Relaxed structures from a DFT study of Cl at the Σ9 (111)/(-1-15)[1-10] asymmetric tilt grain boundary in fcc Cu

They can include metastable forms and reference structures, such as a clean host or a free molecule. Learned potentials proposed many of the starting structures, and made any amorphous part.

A periodic cell (1 Cl and 215 Cu atoms), relaxed in r2SCAN with the first 36 atoms held:
216
Lattice="7.5851 0 0 0 13.1378 0 0 6.1468 25.0538" pbc="T T T"
Cu 1.896 10.55 0.314
Cu 4.425 10.55 0.314
Cu 6.953 10.55 0.314
Cu 0.632 3.901 0.611
Cu 3.16 3.901 0.611
Cu 5.689 3.901 0.611
Cu 0.632 8.397 0.719
Cu 3.16 8.397 0.719
Cu 5.689 8.397 0.719
Cu 0.632 12.744 0.746
Cu 3.16 12.744 0.746
Cu 5.689 12.744 0.746
Cu 1.896 1.789 0.836
Cu 4.425 1.789 0.836
Cu 6.953 1.789 0.836
Cu 1.896 6.117 0.781
Cu 4.425 6.117 0.781
Cu 6.953 6.117 0.781
Cu 0.632 15.671 23.063
Cu 3.16 15.671 23.063
Cu 5.689 15.671 23.063
Cu 1.896 9.427 23.231
Cu 4.425 9.427 23.231
Cu 6.953 9.427 23.231
Cu 0.632 18.055 23.549
Cu 3.16 18.055 23.549
Cu 5.689 18.055 23.549
Cu 0.632 11.553 23.761
Cu 3.16 11.553 23.761
Cu 5.689 11.553 23.761
Cu 0.632 7.413 23.896
Cu 3.16 7.413 23.896
Cu 5.689 7.413 23.896
Cu 1.896 13.727 23.872
Cu 4.425 13.727 23.872
Cu 6.953 13.727 23.872
Cu 0.636 9.898 2.619
Cu 3.165 9.9 2.62
Cu 5.692 9.9 2.62
Cu 1.9 12.025 2.742
Cu 4.427 12.027 2.744
Cu 6.956 12.026 2.743
Cu 0.635 1.074 2.833
Cu 3.163 1.074 2.833
Cu 5.692 1.074 2.834
Cu 1.902 3.291 2.778
Cu 4.43 3.29 2.782
Cu 6.958 3.291 2.778
Cu 0.636 5.442 2.794
Cu 3.163 5.444 2.792
Cu 5.693 5.444 2.792
Cu 1.9 7.669 2.755
Cu 4.428 7.67 2.752
Cu 6.956 7.669 2.755
Cu 1.905 9.15 4.744
Cu 4.433 9.152 4.741
Cu 6.962 9.15 4.744
Cu 0.641 2.555 4.847
Cu 4.433 4.744 4.846
Cu 0.64 6.941 4.798
Cu 3.17 6.943 4.798
Cu 5.696 6.944 4.799
Cu 0.64 11.305 4.78
Cu 3.168 11.312 4.788
Cu 5.696 11.312 4.788
Cu 1.904 13.492 4.845
Cu 4.431 13.494 4.849
Cu 6.959 13.493 4.846
Cu 3.169 2.555 4.85
Cu 5.697 2.555 4.851
Cu 1.906 4.739 4.854
Cu 6.959 4.739 4.853
Cu 0.642 8.413 6.822
Cu 3.172 8.417 6.823
Cu 5.698 8.418 6.823
Cu 1.91 1.823 6.903
Cu 4.435 1.826 6.918
Cu 6.96 1.823 6.904
Cu 0.643 4.007 6.907
Cu 3.185 4.009 6.906
Cu 5.686 4.01 6.906
Cu 1.908 6.224 6.858
Cu 4.435 6.226 6.859
Cu 6.961 6.223 6.858
Cu 1.908 10.584 6.852
Cu 4.435 10.588 6.853
Cu 6.963 10.584 6.853
Cu 0.643 12.756 6.855
Cu 3.172 12.776 6.878
Cu 5.698 12.776 6.879
Cu 0.647 5.489 8.89
Cu 3.183 5.495 8.894
Cu 5.697 5.493 8.896
Cu 1.912 7.704 8.893
Cu 4.44 7.706 8.894
Cu 6.968 7.705 8.892
Cu 0.647 9.847 8.93
Cu 3.177 9.85 8.929
Cu 5.702 9.85 8.931
Cu 1.913 12.05 8.899
Cu 6.969 12.049 8.899
Cu 4.441 12.059 8.902
Cu 0.648 14.216 8.909
Cu 1.931 3.277 8.959
Cu 6.953 3.279 8.96
Cu 3.17 14.257 8.975
Cu 5.71 14.257 8.976
Cu 4.442 3.249 9.053
Cu 1.928 4.802 10.892
Cu 4.44 4.756 10.942
Cu 6.952 4.798 10.895
Cu 0.648 7.004 10.919
Cu 3.185 7.012 10.919
Cu 5.697 7.014 10.92
Cu 0.649 11.312 10.92
Cu 3.182 11.309 10.92
Cu 5.702 11.309 10.92
Cu 1.954 13.449 10.977
Cu 6.926 13.447 10.977
Cu 4.441 13.514 10.987
Cu 1.912 9.2 11.098
Cu 4.442 9.208 11.114
Cu 6.973 9.202 11.1
Cu 3.23 15.735 11.346
Cu 5.649 15.742 11.367
Cl 0.652 15.531 11.655
Cu 0.643 5.511 12.872
Cu 3.156 5.488 12.86
Cu 5.713 5.486 12.86
Cu 1.911 11.856 12.923
Cu 4.441 11.858 12.916
Cu 6.969 11.853 12.924
Cu 1.91 7.688 13
Cu 4.436 7.672 13.003
Cu 6.96 7.688 13.001
Cu 4.442 14.363 13.242
Cu 1.986 14.35 13.335
Cu 6.895 14.349 13.334
Cu 0.647 9.815 13.515
Cu 3.178 9.814 13.52
Cu 5.699 9.816 13.522
Cu 4.434 3.589 13.768
Cu 1.93 3.675 13.98
Cu 6.94 3.672 13.975
Cu 4.433 6.059 14.847
Cu 0.647 12.75 14.774
Cu 3.182 12.74 14.779
Cu 5.697 12.739 14.779
Cu 1.908 6.079 14.863
Cu 6.959 6.078 14.863
Cu 1.912 8.48 15.306
Cu 4.441 8.469 15.305
Cu 6.97 8.478 15.306
Cu 0.644 15.13 15.355
Cu 3.191 15.131 15.351
Cu 5.686 15.131 15.35
Cu 1.906 10.865 15.747
Cu 4.435 10.861 15.745
Cu 6.965 10.864 15.744
Cu 3.186 4.344 16.05
Cu 5.681 4.343 16.05
Cu 0.64 4.352 16.061
Cu 0.642 6.864 16.827
Cu 3.173 6.859 16.823
Cu 5.698 6.857 16.822
Cu 1.909 13.423 16.77
Cu 4.436 13.424 16.775
Cu 6.963 13.424 16.771
Cu 0.641 9.258 17.343
Cu 3.171 9.255 17.342
Cu 5.698 9.255 17.342
Cu 1.908 15.823 17.425
Cu 4.434 15.82 17.43
Cu 6.959 15.823 17.425
Cu 0.637 11.626 17.892
Cu 3.166 11.623 17.894
Cu 5.695 11.623 17.895
Cu 1.905 5.126 18.07
Cu 4.431 5.126 18.076
Cu 6.956 5.126 18.07
Cu 3.167 14.149 18.81
Cu 5.698 14.149 18.811
Cu 0.64 14.151 18.805
Cu 1.905 7.61 18.874
Cu 4.433 7.605 18.873
Cu 6.96 7.61 18.874
Cu 1.899 9.975 19.417
Cu 4.428 9.973 19.416
Cu 6.957 9.975 19.417
Cu 0.638 16.584 19.45
Cu 3.166 16.583 19.454
Cu 5.695 16.584 19.454
Cu 1.898 12.366 19.942
Cu 4.428 12.366 19.941
Cu 6.957 12.366 19.942
Cu 0.635 5.851 20.085
Cu 3.163 5.851 20.089
Cu 5.693 5.851 20.09
Cu 1.901 14.945 20.86
Cu 4.43 14.946 20.861
Cu 6.96 14.945 20.859
Cu 0.636 8.373 21.014
Cu 3.164 8.372 21.012
Cu 5.693 8.373 21.013
Cu 0.63 10.755 21.455
Cu 3.159 10.755 21.454
Cu 5.686 10.756 21.454
Cu 1.897 17.283 21.52
Cu 4.426 17.284 21.524
Cu 6.954 17.283 21.521
Cu 0.636 13.153 21.897
Cu 3.165 13.153 21.895
Cu 5.693 13.153 21.895
Cu 1.897 6.534 22.061
Cu 4.426 6.537 22.06
Cu 6.954 6.535 22.06

A periodic cell (1 Cl and 215 Cu atoms), relaxed in r2SCAN with the first 36 atoms held:
216
Lattice="7.5851 0 0 0 13.1378 0 0 6.1468 25.0538" pbc="T T T"
Cu 1.896 10.55 0.314
Cu 4.425 10.55 0.314
Cu 6.953 10.55 0.314
Cu 0.632 3.901 0.611
Cu 3.16 3.901 0.611
Cu 5.689 3.901 0.611
Cu 0.632 8.397 0.719
Cu 3.16 8.397 0.719
Cu 5.689 8.397 0.719
Cu 0.632 12.744 0.746
Cu 3.16 12.744 0.746
Cu 5.689 12.744 0.746
Cu 1.896 1.789 0.836
Cu 4.425 1.789 0.836
Cu 6.953 1.789 0.836
Cu 1.896 6.117 0.781
Cu 4.425 6.117 0.781
Cu 6.953 6.117 0.781
Cu 0.632 15.671 23.063
Cu 3.16 15.671 23.063
Cu 5.689 15.671 23.063
Cu 1.896 9.427 23.231
Cu 4.425 9.427 23.231
Cu 6.953 9.427 23.231
Cu 0.632 18.055 23.549
Cu 3.16 18.055 23.549
Cu 5.689 18.055 23.549
Cu 0.632 11.553 23.761
Cu 3.16 11.553 23.761
Cu 5.689 11.553 23.761
Cu 0.632 7.413 23.896
Cu 3.16 7.413 23.896
Cu 5.689 7.413 23.896
Cu 1.896 13.727 23.872
Cu 4.425 13.727 23.872
Cu 6.953 13.727 23.872
Cu 0.636 9.897 2.62
Cu 3.165 9.897 2.621
Cu 5.694 9.897 2.62
Cu 1.9 12.024 2.739
Cu 4.428 12.025 2.742
Cu 6.956 12.025 2.742
Cu 0.635 1.073 2.833
Cu 3.164 1.072 2.833
Cu 5.692 1.074 2.835
Cu 1.901 3.288 2.78
Cu 4.43 3.288 2.781
Cu 6.957 3.287 2.782
Cu 0.635 5.439 2.794
Cu 3.165 5.439 2.795
Cu 5.692 5.44 2.794
Cu 1.9 7.664 2.754
Cu 4.429 7.664 2.756
Cu 6.956 7.665 2.756
Cu 1.905 9.146 4.739
Cu 4.434 9.148 4.739
Cu 6.962 9.148 4.74
Cu 3.17 2.551 4.85
Cu 0.641 6.935 4.801
Cu 3.168 6.936 4.801
Cu 5.697 6.936 4.804
Cu 0.64 11.309 4.783
Cu 3.168 11.31 4.784
Cu 5.696 11.31 4.785
Cu 1.904 13.489 4.842
Cu 4.433 13.493 4.847
Cu 6.96 13.492 4.847
Cu 0.641 2.552 4.85
Cu 5.696 2.553 4.857
Cu 1.904 4.735 4.854
Cu 4.435 4.734 4.858
Cu 6.959 4.735 4.857
Cu 0.641 8.408 6.819
Cu 3.17 8.407 6.819
Cu 5.699 8.411 6.82
Cu 1.905 10.576 6.843
Cu 4.433 10.581 6.847
Cu 6.962 10.581 6.848
Cu 1.905 1.819 6.904
Cu 4.434 1.821 6.917
Cu 6.962 1.821 6.916
Cu 0.64 3.999 6.916
Cu 3.171 3.999 6.916
Cu 5.698 3.999 6.931
Cu 1.905 6.212 6.865
Cu 4.434 6.215 6.864
Cu 6.962 6.215 6.864
Cu 0.642 12.77 6.869
Cu 3.17 12.77 6.869
Cu 5.698 12.772 6.872
Cu 0.635 5.489 8.899
Cu 3.187 5.488 8.899
Cu 5.704 5.491 8.909
Cu 1.911 7.697 8.892
Cu 4.442 7.701 8.893
Cu 6.966 7.7 8.893
Cu 0.645 9.838 8.925
Cu 3.175 9.838 8.924
Cu 5.703 9.846 8.924
Cu 1.912 12.034 8.88
Cu 6.968 12.049 8.888
Cu 4.44 12.05 8.888
Cu 1.911 3.255 8.995
Cu 4.449 3.255 9.021
Cu 6.958 3.257 9.021
Cu 0.647 14.231 8.956
Cu 3.175 14.231 8.957
Cu 5.704 14.243 8.974
Cu 4.444 4.738 10.941
Cu 6.969 4.739 10.942
Cu 1.913 4.801 10.871
Cu 0.646 7.019 10.919
Cu 3.18 7.022 10.917
Cu 5.705 7.006 10.921
Cu 0.646 11.315 10.894
Cu 3.183 11.316 10.893
Cu 5.706 11.324 10.895
Cu 1.914 13.47 10.961
Cu 4.454 13.494 10.984
Cu 6.961 13.493 10.983
Cu 1.914 9.22 11.109
Cu 4.445 9.213 11.103
Cu 6.967 9.213 11.105
Cu 0.601 15.632 11.101
Cu 3.223 15.633 11.105
Cu 5.705 15.74 11.453
Cu 5.704 5.516 12.87
Cu 0.627 5.58 12.881
Cu 3.195 5.585 12.878
Cu 1.913 11.842 12.893
Cu 4.444 11.858 12.893
Cu 6.967 11.857 12.893
Cu 1.912 7.718 13.016
Cu 4.445 7.71 13.011
Cu 6.963 7.71 13.014
Cl 1.923 3.47 13.117
Cu 1.913 14.271 13.244
Cu 4.455 14.371 13.231
Cu 6.958 14.366 13.231
Cu 0.646 9.839 13.545
Cu 3.179 9.837 13.541
Cu 5.705 9.831 13.539
Cu 4.476 3.635 13.857
Cu 6.926 3.631 13.856
Cu 0.64 12.749 14.744
Cu 3.185 12.75 14.744
Cu 5.705 12.737 14.747
Cu 1.908 6.135 14.901
Cu 4.434 6.087 14.874
Cu 6.966 6.085 14.875
Cu 1.915 8.522 15.325
Cu 4.445 8.493 15.321
Cu 6.966 8.492 15.323
Cu 0.626 15.117 15.349
Cu 3.192 15.117 15.348
Cu 5.702 15.119 15.308
Cu 1.909 10.9 15.765
Cu 4.435 10.883 15.759
Cu 6.969 10.884 15.759
Cu 5.698 4.336 16.015
Cu 0.635 4.357 16.044
Cu 3.177 4.358 16.044
Cu 1.909 13.427 16.742
Cu 0.639 6.879 16.845
Cu 3.178 6.88 16.844
Cu 5.701 6.873 16.837
Cu 4.443 13.415 16.753
Cu 6.957 13.415 16.752
Cu 0.644 9.271 17.356
Cu 3.173 9.273 17.357
Cu 5.701 9.27 17.354
Cu 1.906 15.832 17.39
Cu 4.436 15.826 17.401
Cu 6.962 15.826 17.401
Cu 0.639 11.641 17.903
Cu 3.167 11.642 17.905
Cu 5.696 11.632 17.909
Cu 1.903 5.128 18.055
Cu 4.441 5.129 18.067
Cu 6.951 5.128 18.068
Cu 0.642 14.155 18.789
Cu 3.168 14.155 18.79
Cu 5.697 14.155 18.788
Cu 1.906 7.617 18.888
Cu 4.435 7.616 18.888
Cu 6.963 7.615 18.887
Cu 1.901 9.986 19.425
Cu 4.429 9.983 19.428
Cu 6.96 9.983 19.427
Cu 0.64 16.582 19.437
Cu 3.166 16.582 19.438
Cu 5.696 16.579 19.436
Cu 1.901 12.38 19.947
Cu 4.43 12.38 19.947
Cu 6.957 12.38 19.946
Cu 0.636 5.845 20.079
Cu 3.164 5.845 20.079
Cu 5.692 5.848 20.091
Cu 1.902 14.945 20.848
Cu 4.43 14.945 20.85
Cu 6.959 14.945 20.849
Cu 0.637 8.38 21.025
Cu 3.164 8.378 21.024
Cu 5.694 8.376 21.019
Cu 0.632 10.764 21.456
Cu 3.158 10.762 21.457
Cu 5.689 10.761 21.457
Cu 1.898 17.279 21.516
Cu 4.427 17.279 21.516
Cu 6.954 17.279 21.515
Cu 0.637 13.161 21.899
Cu 3.166 13.16 21.899
Cu 5.694 13.16 21.899
Cu 1.897 6.532 22.056
Cu 4.423 6.534 22.058
Cu 6.956 6.534 22.059

A periodic cell (1 Cl and 215 Cu atoms), relaxed in r2SCAN with the first 36 atoms held:
216
Lattice="7.5851 0 0 0 13.1378 0 0 6.1468 25.0538" pbc="T T T"
Cu 1.896 10.55 0.314
Cu 4.425 10.55 0.314
Cu 6.953 10.55 0.314
Cu 0.632 3.901 0.611
Cu 3.16 3.901 0.611
Cu 5.689 3.901 0.611
Cu 0.632 8.397 0.719
Cu 3.16 8.397 0.719
Cu 5.689 8.397 0.719
Cu 0.632 12.744 0.746
Cu 3.16 12.744 0.746
Cu 5.689 12.744 0.746
Cu 1.896 1.789 0.836
Cu 4.425 1.789 0.836
Cu 6.953 1.789 0.836
Cu 1.896 6.117 0.781
Cu 4.425 6.117 0.781
Cu 6.953 6.117 0.781
Cu 0.632 15.671 23.063
Cu 3.16 15.671 23.063
Cu 5.689 15.671 23.063
Cu 1.896 9.427 23.231
Cu 4.425 9.427 23.231
Cu 6.953 9.427 23.231
Cu 0.632 18.055 23.549
Cu 3.16 18.055 23.549
Cu 5.689 18.055 23.549
Cu 0.632 11.553 23.761
Cu 3.16 11.553 23.761
Cu 5.689 11.553 23.761
Cu 0.632 7.413 23.896
Cu 3.16 7.413 23.896
Cu 5.689 7.413 23.896
Cu 1.896 13.727 23.872
Cu 4.425 13.727 23.872
Cu 6.953 13.727 23.872
Cu 0.636 9.904 2.615
Cu 3.165 9.903 2.618
Cu 5.691 9.904 2.618
Cu 1.9 12.034 2.739
Cu 4.427 12.034 2.737
Cu 6.955 12.034 2.738
Cu 0.636 1.084 2.829
Cu 3.163 1.085 2.831
Cu 5.692 1.085 2.831
Cu 1.902 3.296 2.784
Cu 4.429 3.297 2.784
Cu 6.957 3.296 2.784
Cu 0.636 5.445 2.802
Cu 3.164 5.446 2.802
Cu 5.692 5.445 2.802
Cu 1.901 7.668 2.757
Cu 4.428 7.669 2.756
Cu 6.956 7.668 2.756
Cu 1.904 9.156 4.737
Cu 4.433 9.156 4.739
Cu 6.962 9.156 4.736
Cu 0.64 6.944 4.806
Cu 3.17 6.945 4.811
Cu 5.696 6.945 4.809
Cu 0.639 11.322 4.773
Cu 3.169 11.323 4.773
Cu 5.695 11.323 4.774
Cu 1.904 13.511 4.836
Cu 4.432 13.511 4.836
Cu 6.961 13.511 4.835
Cu 0.641 2.568 4.855
Cu 3.17 2.569 4.858
Cu 5.696 2.569 4.859
Cu 1.905 4.744 4.87
Cu 4.432 4.745 4.873
Cu 6.961 4.744 4.871
Cu 0.642 8.42 6.822
Cu 3.169 8.423 6.821
Cu 5.7 8.423 6.821
Cu 1.906 10.597 6.829
Cu 4.434 10.597 6.833
Cu 6.961 10.597 6.829
Cu 0.642 12.792 6.844
Cu 3.172 12.795 6.846
Cu 5.698 12.795 6.847
Cu 1.906 1.844 6.913
Cu 4.434 1.845 6.917
Cu 6.964 1.844 6.913
Cu 0.641 4.015 6.946
Cu 1.906 6.225 6.875
Cu 4.434 6.227 6.883
Cu 6.961 6.225 6.875
Cu 3.17 4.012 6.953
Cu 5.696 4.013 6.954
Cu 1.913 12.082 8.847
Cu 6.967 12.081 8.848
Cu 0.647 5.516 8.926
Cu 3.182 5.511 8.927
Cu 5.696 5.514 8.928
Cu 1.916 7.719 8.898
Cu 4.44 7.73 8.9
Cu 6.964 7.719 8.898
Cu 0.645 9.869 8.903
Cu 3.175 9.868 8.911
Cu 5.702 9.868 8.912
Cu 4.44 12.085 8.851
Cu 0.647 14.256 8.946
Cu 3.177 14.269 8.953
Cu 5.702 14.269 8.954
Cu 1.909 3.259 9.051
Cu 4.438 3.261 9.075
Cu 6.968 3.258 9.051
Cu 0.651 11.379 10.837
Cu 3.18 11.377 10.839
Cu 5.706 11.378 10.84
Cu 1.954 4.772 10.902
Cu 6.93 4.771 10.9
Cu 0.651 7.109 10.924
Cu 3.18 7.068 10.937
Cu 5.708 7.068 10.938
Cu 1.927 13.536 10.95
Cu 6.961 13.536 10.949
Cu 4.442 4.765 10.973
Cu 4.443 13.56 10.954
Cu 1.916 9.28 11.098
Cu 4.443 9.281 11.124
Cu 6.972 9.28 11.101
Cu 0.649 15.658 11.236
Cu 3.173 15.744 11.414
Cu 5.71 15.742 11.409
Cu 1.912 11.863 12.834
Cu 4.442 11.879 12.827
Cu 6.972 11.865 12.833
Cl 0.642 5.218 12.874
Cu 3.218 5.584 12.891
Cu 5.658 5.584 12.892
Cu 1.949 7.84 13.023
Cu 4.441 7.777 13.039
Cu 6.937 7.835 13.024
Cu 1.905 14.358 13.208
Cu 4.445 14.365 13.223
Cu 6.981 14.355 13.208
Cu 0.648 9.906 13.645
Cu 4.433 3.612 13.741
Cu 3.189 9.927 13.666
Cu 5.694 9.926 13.665
Cu 1.984 3.546 13.849
Cu 6.881 3.543 13.846
Cu 0.649 12.713 14.709
Cu 3.178 12.712 14.708
Cu 5.706 12.712 14.708
Cu 1.934 6.142 14.901
Cu 4.436 6.105 14.891
Cu 6.938 6.138 14.903
Cu 0.644 15.108 15.296
Cu 3.18 15.097 15.297
Cu 5.694 15.097 15.298
Cu 1.91 8.512 15.357
Cu 4.441 8.505 15.367
Cu 6.971 8.51 15.358
Cu 1.909 10.901 15.82
Cu 4.439 10.896 15.822
Cu 6.967 10.9 15.82
Cu 0.642 4.335 16.02
Cu 3.17 4.325 15.981
Cu 5.699 4.325 15.981
Cu 1.907 13.404 16.719
Cu 4.438 13.408 16.716
Cu 6.966 13.404 16.719
Cu 0.644 6.869 16.853
Cu 3.177 6.877 16.864
Cu 5.696 6.875 16.864
Cu 0.643 9.269 17.388
Cu 3.169 9.274 17.391
Cu 5.702 9.272 17.391
Cu 1.908 15.809 17.38
Cu 4.433 15.811 17.38
Cu 6.959 15.809 17.38
Cu 0.639 11.645 17.933
Cu 3.17 11.649 17.933
Cu 5.695 11.648 17.933
Cu 1.908 5.107 18.043
Cu 4.433 5.101 18.036
Cu 6.957 5.108 18.044
Cu 0.641 14.145 18.768
Cu 3.169 14.143 18.769
Cu 5.697 14.143 18.77
Cu 1.904 7.612 18.903
Cu 4.435 7.612 18.905
Cu 6.963 7.612 18.903
Cu 1.901 9.985 19.445
Cu 4.43 9.985 19.448
Cu 6.957 9.986 19.446
Cu 0.638 16.572 19.422
Cu 3.165 16.569 19.423
Cu 5.695 16.57 19.424
Cu 1.899 12.387 19.96
Cu 4.429 12.388 19.961
Cu 6.957 12.389 19.96
Cu 0.636 5.831 20.07
Cu 3.165 5.83 20.072
Cu 5.692 5.831 20.073
Cu 1.901 14.94 20.835
Cu 4.431 14.94 20.833
Cu 6.959 14.94 20.834
Cu 0.639 8.38 21.036
Cu 3.168 8.377 21.034
Cu 5.696 8.379 21.039
Cu 0.629 10.767 21.464
Cu 3.156 10.767 21.463
Cu 5.687 10.769 21.463
Cu 1.897 17.271 21.511
Cu 4.425 17.271 21.509
Cu 6.954 17.271 21.511
Cu 0.637 13.167 21.905
Cu 3.165 13.168 21.905
Cu 5.694 13.169 21.906
Cu 1.897 6.524 22.051
Cu 4.426 6.524 22.053
Cu 6.956 6.525 22.051

A periodic cell (1 Cl and 216 Cu atoms), relaxed in r2SCAN with the first 36 atoms held:
217
Lattice="7.5851 0 0 0 13.1378 0 0 6.1468 25.0538" pbc="T T T"
Cu 1.896 10.55 0.314
Cu 4.425 10.55 0.314
Cu 6.953 10.55 0.314
Cu 0.632 3.901 0.611
Cu 3.16 3.901 0.611
Cu 5.689 3.901 0.611
Cu 0.632 8.397 0.719
Cu 3.16 8.397 0.719
Cu 5.689 8.397 0.719
Cu 0.632 12.744 0.746
Cu 3.16 12.744 0.746
Cu 5.689 12.744 0.746
Cu 1.896 1.789 0.836
Cu 4.425 1.789 0.836
Cu 6.953 1.789 0.836
Cu 1.896 6.117 0.781
Cu 4.425 6.117 0.781
Cu 6.953 6.117 0.781
Cu 0.632 15.671 23.063
Cu 3.16 15.671 23.063
Cu 5.689 15.671 23.063
Cu 1.896 9.427 23.231
Cu 4.425 9.427 23.231
Cu 6.953 9.427 23.231
Cu 0.632 18.055 23.549
Cu 3.16 18.055 23.549
Cu 5.689 18.055 23.549
Cu 0.632 11.553 23.761
Cu 3.16 11.553 23.761
Cu 5.689 11.553 23.761
Cu 0.632 7.413 23.896
Cu 3.16 7.413 23.896
Cu 5.689 7.413 23.896
Cu 1.896 13.727 23.872
Cu 4.425 13.727 23.872
Cu 6.953 13.727 23.872
Cu 0.635 9.895 2.622
Cu 3.163 9.896 2.624
Cu 5.692 9.894 2.622
Cu 1.898 7.672 2.745
Cu 4.428 7.672 2.745
Cu 6.955 7.668 2.745
Cu 1.9 12.019 2.746
Cu 4.426 12.019 2.746
Cu 6.955 12.013 2.736
Cu 0.636 1.061 2.825
Cu 3.162 1.065 2.834
Cu 5.69 1.062 2.826
Cu 1.905 3.286 2.766
Cu 4.425 3.286 2.766
Cu 6.958 3.286 2.76
Cu 0.636 5.442 2.772
Cu 3.163 5.446 2.771
Cu 5.692 5.441 2.772
Cu 1.905 9.148 4.744
Cu 4.434 9.148 4.745
Cu 6.962 9.142 4.739
Cu 0.644 2.544 4.81
Cu 3.168 2.548 4.838
Cu 5.694 2.545 4.811
Cu 1.912 4.748 4.803
Cu 4.425 4.748 4.804
Cu 6.961 4.741 4.805
Cu 0.64 6.941 4.778
Cu 5.697 6.942 4.779
Cu 3.168 6.952 4.774
Cu 0.64 11.297 4.788
Cu 3.168 11.306 4.802
Cu 5.696 11.296 4.787
Cu 6.96 13.469 4.827
Cu 1.905 13.481 4.853
Cu 4.431 13.482 4.853
Cu 6.964 1.792 6.835
Cu 0.681 4.024 6.809
Cu 5.66 4.026 6.81
Cu 1.912 6.239 6.818
Cu 4.428 6.239 6.818
Cu 6.962 6.221 6.822
Cu 0.642 8.405 6.819
Cu 3.171 8.421 6.82
Cu 5.7 8.405 6.82
Cu 1.911 1.818 6.893
Cu 4.428 1.82 6.894
Cu 3.17 4.021 6.857
Cu 1.907 10.576 6.87
Cu 4.434 10.576 6.871
Cu 6.963 10.558 6.855
Cu 0.639 12.733 6.867
Cu 5.702 12.732 6.866
Cu 3.171 12.764 6.909
Cu 6.962 3.384 8.686
Cu 0.665 5.509 8.839
Cu 3.173 5.502 8.845
Cu 5.682 5.509 8.841
Cu 1.933 3.265 8.941
Cu 4.414 3.265 8.946
Cu 1.917 7.698 8.886
Cu 4.432 7.699 8.887
Cu 6.967 7.684 8.886
Cu 0.646 9.819 8.941
Cu 5.703 9.818 8.942
Cu 6.967 11.988 8.922
Cu 0.685 14.152 8.869
Cu 5.66 14.154 8.868
Cu 3.174 9.845 8.951
Cu 1.913 12.025 8.952
Cu 4.439 12.024 8.952
Cu 3.173 14.246 9.026
Cl 6.987 15.39 10.612
Cu 1.935 4.78 10.848
Cu 6.967 4.84 10.849
Cu 4.417 4.777 10.851
Cu 0.658 6.975 10.91
Cu 3.177 6.979 10.915
Cu 5.694 6.978 10.912
Cu 0.674 11.228 10.976
Cu 5.682 11.225 10.977
Cu 3.179 11.271 10.98
Cu 1.921 9.146 11.112
Cu 4.435 9.146 11.114
Cu 6.972 9.141 11.107
Cu 6.961 13.228 11.086
Cu 1.925 13.482 11.054
Cu 4.424 13.481 11.053
Cu 3.179 15.692 11.26
Cu 5.494 2.994 12.149
Cu 0.873 3 12.16
Cu 0.655 5.409 12.863
Cu 3.171 5.383 12.859
Cu 5.69 5.407 12.863
Cu 1.915 7.604 13.002
Cu 4.428 7.602 13.003
Cu 6.965 7.6 12.996
Cu 1.911 11.844 12.979
Cu 4.448 11.843 12.979
Cu 6.972 11.779 13.017
Cu 1.959 14.343 13.359
Cu 4.411 14.342 13.358
Cu 6.975 14.325 13.389
Cu 0.657 9.736 13.48
Cu 5.696 9.735 13.479
Cu 3.177 9.766 13.479
Cu 1.947 3.636 14.131
Cu 4.407 3.632 14.121
Cu 6.969 3.631 14.079
Cu 0.657 12.729 14.837
Cu 3.179 12.717 14.844
Cu 5.701 12.73 14.837
Cu 1.91 6.04 14.875
Cu 4.429 6.038 14.874
Cu 6.962 6.039 14.869
Cu 1.918 8.443 15.297
Cu 4.439 8.441 15.297
Cu 6.971 8.44 15.294
Cu 0.654 15.099 15.425
Cu 5.702 15.1 15.426
Cu 3.179 15.084 15.464
Cu 1.906 10.822 15.74
Cu 4.44 10.821 15.739
Cu 6.966 10.822 15.724
Cu 0.638 4.354 16.149
Cu 5.702 4.353 16.148
Cu 3.173 4.348 16.159
Cu 0.645 6.844 16.836
Cu 3.173 6.845 16.843
Cu 5.699 6.844 16.836
Cu 1.906 13.401 16.832
Cu 4.444 13.401 16.832
Cu 6.968 13.406 16.825
Cu 0.642 9.231 17.337
Cu 3.172 9.232 17.339
Cu 5.701 9.231 17.337
Cu 1.9 15.811 17.486
Cu 4.442 15.812 17.487
Cu 6.964 15.81 17.476
Cu 0.636 11.588 17.897
Cu 3.168 11.59 17.896
Cu 5.699 11.588 17.897
Cu 1.904 5.133 18.131
Cu 4.433 5.134 18.133
Cu 6.96 5.134 18.13
Cu 1.904 7.601 18.885
Cu 4.435 7.602 18.886
Cu 6.962 7.598 18.885
Cu 0.639 14.141 18.855
Cu 3.17 14.142 18.851
Cu 5.7 14.141 18.855
Cu 1.9 9.957 19.421
Cu 4.43 9.957 19.421
Cu 6.957 9.954 19.42
Cu 0.636 16.582 19.488
Cu 3.167 16.583 19.483
Cu 5.699 16.582 19.488
Cu 1.9 12.344 19.941
Cu 4.429 12.344 19.942
Cu 6.957 12.342 19.943
Cu 0.637 5.856 20.12
Cu 3.165 5.86 20.121
Cu 5.692 5.856 20.121
Cu 1.904 14.945 20.888
Cu 4.431 14.945 20.888
Cu 6.96 14.944 20.89
Cu 0.637 8.369 21.024
Cu 3.166 8.368 21.025
Cu 5.694 8.369 21.025
Cu 0.63 10.747 21.456
Cu 3.159 10.746 21.455
Cu 5.688 10.746 21.456
Cu 1.898 17.285 21.535
Cu 4.425 17.285 21.535
Cu 6.955 17.286 21.539
Cu 0.637 13.141 21.894
Cu 3.165 13.141 21.894
Cu 5.694 13.142 21.894
Cu 1.897 6.537 22.076
Cu 4.426 6.537 22.077
Cu 6.955 6.537 22.075
